Relaxed surfaces of CuPt2In2SbZr3 (I-4m2)

Miller indices refer to the conventional cell with roughly a = 4.5 Å, c = 19.0 Å. A slab's termination, or an adsorbate's site, needn't be the most stable one. Unless it was free, the lattice is the bulk crystal's, which may come from another functional.

A (103) slab (3 Cu, 6 In, 6 Pt, 3 Sb and 9 Zr atoms), relaxed in r2SCAN with the first 9 atoms held:
27
Lattice="4.4734 0 0 -2.2367 11.6363 0 0 0 24.1918" pbc="T T F"
Zr 2.237 3.883 11.172
Zr 0 7.786 11.189
Zr 2.237 11.617 11.155
Pt 2.237 1.311 12.094
Pt 0 5.166 12.077
Cu 2.237 9.057 12.085
Sb 0 2.594 12.999
In 2.237 6.526 13.037
In 0 10.297 12.961
Zr 2.237 6.513 7.616
Zr 0.001 2.553 7.682
Zr 0 10.327 7.7
Pt 2.237 3.882 8.343
Pt 0 7.777 8.337
Cu 2.237 11.622 8.375
In 2.237 1.23 9.333
Sb 0 5.194 9.328
In 2.237 9.097 9.419
Zr 0 5.208 14.847
Zr 2.237 1.277 14.888
Zr 2.237 9.083 14.861
Pt 0 2.596 15.674
Cu 2.237 6.505 15.705
Pt 0 10.357 15.754
In 0 7.709 16.394
In 2.237 3.982 16.462
Sb -0.001 0.021 16.608

A (001) slab (4 Cu, 8 In, 8 Pt, 4 Sb and 12 Zr atoms), relaxed in r2SCAN:
36
Lattice="6.3263 0 0 0 6.3263 0 0 0 34.0136" pbc="T T F"
Cu 0 0 7.778
In 1.634 1.634 8.911
In 4.692 4.692 8.911
Zr 4.673 1.653 9.107
Zr 1.653 4.673 9.107
Pt 3.163 0 10.703
Pt 0 3.163 10.703
Zr 1.58 1.58 12.25
Sb 4.744 1.582 12.261
Sb 1.582 4.744 12.261
Zr 4.746 4.746 12.25
Pt 0 0 13.82
Pt 3.163 3.163 13.819
In 1.582 1.582 15.487
Zr 4.745 1.581 15.456
Zr 1.581 4.745 15.456
In 4.744 4.744 15.487
Cu 3.163 0 17.007
Cu 0 3.163 17.007
In 4.745 1.581 18.526
In 1.581 4.745 18.526
Zr 1.582 1.582 18.558
Zr 4.744 4.744 18.558
Pt 0 0 20.195
Pt 3.163 3.163 20.193
Sb 1.581 1.581 21.752
Zr 4.743 1.583 21.764
Zr 1.583 4.743 21.764
Sb 4.746 4.746 21.752
Pt 3.163 0 23.31
Pt 0 3.163 23.31
Zr 1.51 1.51 24.906
Zr 4.816 4.816 24.906
In 4.797 1.529 25.102
In 1.529 4.797 25.102
Cu 3.163 3.163 26.235

A (101) slab (3 Cu, 6 In, 6 Pt, 3 Sb and 9 Zr atoms), relaxed in r2SCAN with the first 9 atoms held:
27
Lattice="4.4734 0 0 -2.2367 9.7664 0 0 0 27.3226" pbc="T T F"
Zr 2.237 3.603 11.854
Pt 0 5.131 12.214
In 2.237 6.751 12.595
Zr 2.237 9.743 13.299
Pt 2.237 1.562 13.672
Sb 0 3.09 14.032
Zr 0 6.204 14.764
Cu 2.237 7.717 15.12
In 0 9.196 15.468
Zr 2.237 4.648 7.536
Pt 0 6.018 8.03
In 2.237 7.592 8.289
Zr 0 1.024 9.019
Pt 2.237 2.528 9.227
Sb 0 4.029 9.711
Zr 0 7.233 10.438
Cu 2.237 8.767 10.759
In 2.237 0.473 11.119
Zr 2.237 2.537 16.272
Pt 0 4.088 16.54
In 2.237 5.703 16.872
Zr 2.237 8.805 17.692
Pt 2.237 0.512 18.032
Sb 0 2.08 18.595
Zr 0 5.008 18.985
Cu 2.237 6.597 19.307
In 0 7.968 19.58

A (110) slab (8 Cu, 16 In, 16 Pt, 8 Sb and 24 Zr atoms), relaxed in r2SCAN:
72
Lattice="6.3263 0 0 0 19.0136 0 0 0 27.6527" pbc="T T F"
Cu 0 0 7.828
Pt 0.004 6.286 7.814
Pt 6.323 12.727 7.814
Sb 4.61 4.596 8.92
In 1.693 8.066 8.949
In 4.634 10.947 8.949
Sb 1.717 14.417 8.92
In 1.666 1.596 9.003
In 4.66 17.418 9.003
Zr 1.618 4.69 9.095
Zr 4.708 14.324 9.095
Zr 4.671 1.591 9.199
Zr 4.793 7.911 9.205
Zr 1.533 11.103 9.205
Zr 1.655 17.423 9.199
Cu 3.163 0 10.721
Pt 6.324 3.178 10.691
Pt 3.163 6.324 10.675
Cu 0 9.507 10.683
Pt 3.163 12.689 10.675
Pt 0.002 15.836 10.691
Zr 1.576 1.565 12.243
Zr 4.743 4.749 12.215
Sb 1.582 4.751 12.25
Zr 1.587 7.936 12.223
Zr 4.739 11.078 12.223
Zr 1.584 14.265 12.215
Sb 4.745 14.263 12.25
Zr 4.75 17.449 12.243
In 4.74 1.516 12.288
In 4.747 7.99 12.273
In 1.579 11.023 12.273
In 1.586 17.498 12.288
Cu 0 0 13.837
Pt 3.161 3.192 13.83
Pt 6.324 6.315 13.822
Cu 3.163 9.507 13.815
Pt 0.002 12.699 13.822
Pt 3.165 15.822 13.83
In 1.584 1.516 15.38
Zr 4.75 1.571 15.43
Zr 1.579 4.758 15.438
Sb 4.745 4.756 15.403
Zr 4.739 7.942 15.409
In 1.577 7.991 15.365
In 4.749 11.023 15.365
Zr 1.587 11.071 15.409
Sb 1.581 14.258 15.403
Zr 4.747 14.256 15.438
Zr 1.576 17.443 15.43
In 4.743 17.497 15.38
Cu 0 9.507 16.931
Cu 3.163 0 16.97
Pt 0 3.183 16.978
Pt 3.161 6.329 16.961
Pt 3.165 12.684 16.961
Pt 0 15.831 16.978
Zr 1.63 1.596 18.448
Zr 4.697 17.418 18.448
Zr 1.508 7.916 18.454
Zr 4.818 11.097 18.454
Zr 4.781 4.817 18.558
In 4.829 7.911 18.65
In 1.497 11.103 18.65
Zr 1.545 14.196 18.558
In 4.856 1.441 18.703
Sb 1.446 4.91 18.733
Sb 4.88 14.103 18.733
In 1.47 17.573 18.703
Pt 3.167 3.221 19.839
Cu 3.163 9.507 19.824
Pt 3.159 15.793 19.839

A (102) slab (6 Cu, 12 In, 12 Pt, 6 Sb and 18 Zr atoms), relaxed in r2SCAN with the first 24 atoms held:
54
Lattice="4.4734 0 0 0 21.0134 0 0 0 27.7896" pbc="T T F"
Zr 2.237 2.396 11.548
Cu 2.237 7.65 11.548
Sb 2.237 12.903 11.548
Pt 0 3.817 12.216
In 0 9.024 12.194
Zr 0 19.563 12.21
Pt 2.237 0.024 12.903
In 2.237 5.323 12.925
Zr 2.237 15.797 12.909
Sb 0 1.444 13.572
Zr 0 11.951 13.572
Cu 0 17.204 13.572
Zr 2.237 8.104 14.234
Pt 2.237 13.371 14.24
In 2.237 18.578 14.218
Zr 0 4.338 14.933
Pt 0 9.578 14.927
In 0 14.878 14.949
Zr 2.237 0.492 15.595
Cu 2.237 5.745 15.595
Sb 2.237 10.998 15.595
In 0 7.119 16.242
Pt 0 1.912 16.264
Zr 0 17.659 16.257
Zr 2.237 4.27 7.547
Zr 0 0.403 8.309
Pt 0 5.517 8.303
Pt 2.237 1.831 8.758
In 2.237 7.001 8.888
Zr 2.237 17.662 9.028
Sb 0 3.226 9.537
Cu 0 19.048 9.476
Zr 0 13.911 9.617
Pt 2.237 15.273 10.113
In 2.237 20.441 10.202
Zr 2.237 10.039 10.303
Pt 0 11.46 10.792
Zr 0 6.226 10.908
In 0 16.765 10.945
In 2.237 3.399 16.906
Pt 2.237 19.124 16.903
Zr 2.237 13.877 16.971
Cu 0 15.295 17.588
Zr 0 9.975 17.694
Sb 0 20.495 17.759
In 2.237 16.645 18.044
Pt 2.237 11.415 18.234
Zr 2.237 6.164 18.333
Zr 0 2.235 18.833
In 0 12.925 18.758
Pt 0 7.563 18.979
Cu 2.237 3.709 19.491
Sb 2.237 9.014 19.591
In 0 4.985 20.024

A (100) slab (5 Cu, 10 In, 10 Pt, 5 Sb and 15 Zr atoms), relaxed in r2SCAN:
45
Lattice="4.4734 0 0 0 19.0136 0 0 0 23.9468" pbc="T T F"
Sb 2.237 14.34 7.268
Zr 2.237 4.873 7.471
In 2.237 7.94 7.528
In 2.237 1.279 7.609
Pt 0 12.678 7.604
Zr 2.237 17.306 7.561
Cu 0 18.885 7.603
Pt 0 6.3 7.68
Zr 2.237 11.202 7.664
Zr 0 1.572 9.713
Pt 2.237 3.2 9.663
Zr 0 14.282 9.684
Sb 0 4.728 9.757
Zr 0 7.982 9.757
Cu 2.237 9.56 9.756
In 0 11.042 9.78
Pt 2.237 15.848 9.753
In 0 17.483 9.795
Cu 0 0.046 11.973
In 2.237 1.554 11.973
Zr 2.237 4.758 11.973
Pt 0 6.329 11.973
In 2.237 8.003 11.973
Zr 2.237 11.132 11.973
Pt 0 12.719 11.973
Sb 2.237 14.285 11.973
Zr 2.237 17.488 11.973
Zr 0 1.572 14.234
Sb 0 4.728 14.189
Zr 0 7.982 14.189
Cu 2.237 9.56 14.191
In 0 11.042 14.167
Pt 2.237 15.848 14.194
In 0 17.483 14.152
Pt 2.237 3.2 14.284
Zr 0 14.282 14.262
In 2.237 1.279 16.338
Pt 0 6.3 16.267
Zr 2.237 11.202 16.283
Pt 0 12.678 16.343
Cu 0 18.885 16.344
In 2.237 7.94 16.419
Zr 2.237 17.306 16.386
Zr 2.237 4.873 16.476
Sb 2.237 14.34 16.679

A (116) slab (5 Cu, 10 In, 10 Pt, 5 Sb and 15 Zr atoms), relaxed in r2SCAN:
45
Lattice="6.3263 0 0 0 13.4324 0 0 0 24.048" pbc="T T F"
Sb 4.653 6.69 7.328
In 4.894 2.175 7.547
Zr 1.572 2.185 7.601
Zr 1.575 6.75 7.585
Pt 0.01 8.921 7.646
In 4.806 11.236 7.597
Pt 0.08 4.491 7.679
Zr 1.525 11.167 7.669
Cu 0.055 13.403 7.68
Zr 4.748 4.544 9.742
Pt 3.147 2.26 9.773
Sb 1.609 4.491 9.809
Pt 3.126 6.727 9.773
Zr 4.725 8.923 9.756
Cu 3.136 11.182 9.78
In 1.602 13.375 9.783
Zr 4.734 13.412 9.777
In 1.571 9.002 9.871
Zr 1.572 2.247 12.024
Sb 4.741 2.247 12.024
Pt 6.315 4.482 11.997
Zr 1.534 6.748 12.041
Cu 6.29 8.963 12.024
In 4.71 11.141 11.967
Zr 1.534 11.178 12.007
Pt 6.315 0.012 12.051
In 4.71 6.785 12.081
Sb 1.609 0.003 14.239
In 1.571 8.924 14.177
Pt 3.147 2.234 14.275
Zr 4.734 4.514 14.271
In 1.602 4.551 14.265
Cu 3.136 6.744 14.267
Zr 4.725 9.004 14.292
Pt 3.126 11.199 14.275
Zr 4.748 13.382 14.306
Pt 0.08 0.003 16.369
Zr 1.572 2.309 16.447
Cu 0.055 4.523 16.367
Zr 1.525 6.76 16.379
Pt 0.01 9.005 16.402
In 4.894 2.318 16.501
In 4.806 6.69 16.451
Zr 1.575 11.177 16.463
Sb 4.653 11.237 16.72
